Relaxed surfaces of Ni3Sr2 (R-3m)

Miller indices refer to the conventional cell with roughly a = 4.1 Å, c = 24.9 Å. A slab's termination, or an adsorbate's site, needn't be the most stable one. Unless it was free, the lattice is the bulk crystal's, which may come from another functional.

A (0001) slab (6 Ni and 4 Sr atoms, net moment 1.8 μB), relaxed in r2SCAN:
10
Lattice="4.075 0 0 -2.0375 3.529 0 0 0 28.9345" pbc="T T F"
Sr 0 0 7.743
Ni 2.037 1.176 9.757
Ni 0 2.353 10.104
Ni 0 0 10.46
Sr 2.037 1.176 12.518
Sr 0 2.353 16.416
Ni 0 0 18.474
Ni 2.037 1.176 18.831
Ni 0 2.353 19.178
Sr 0 0 21.192

A (0001) slab (3 Ni and 2 Sr atoms), relaxed in RPBE:
5
Lattice="4.075 0 0 -2.0375 3.529 0 0 0 20.323" pbc="T T F"
Sr 0 0 7.714
Ni 2.037 1.176 9.764
Ni 0 2.353 10.162
Ni 0 0 10.559
Sr 2.037 1.176 12.609

A (0001) slab with N added as an adsorbate (1 N, 9 Ni and 6 Sr atoms), relaxed in RPBE with the first 9 atoms held:
16
Lattice="0 7.0581 0 -6.1125 3.529 0 0 0 20.323" pbc="T T F"
Sr 0 0 6.464
Sr -2.037 3.529 6.464
Sr -4.075 7.058 6.464
Ni -2.037 1.176 8.514
Ni -4.075 4.705 8.514
Ni 0 4.705 8.514
Ni -4.075 2.353 8.912
Ni 0 2.353 8.912
Ni -2.037 5.882 8.912
Ni -2.037 3.529 9.341
Ni -4.075 7.058 9.341
Ni 0 0 9.581
N 0 0 11.408
Sr -2.065 1.192 11.514
Sr -4.047 4.721 11.513
Sr 0 4.674 11.514
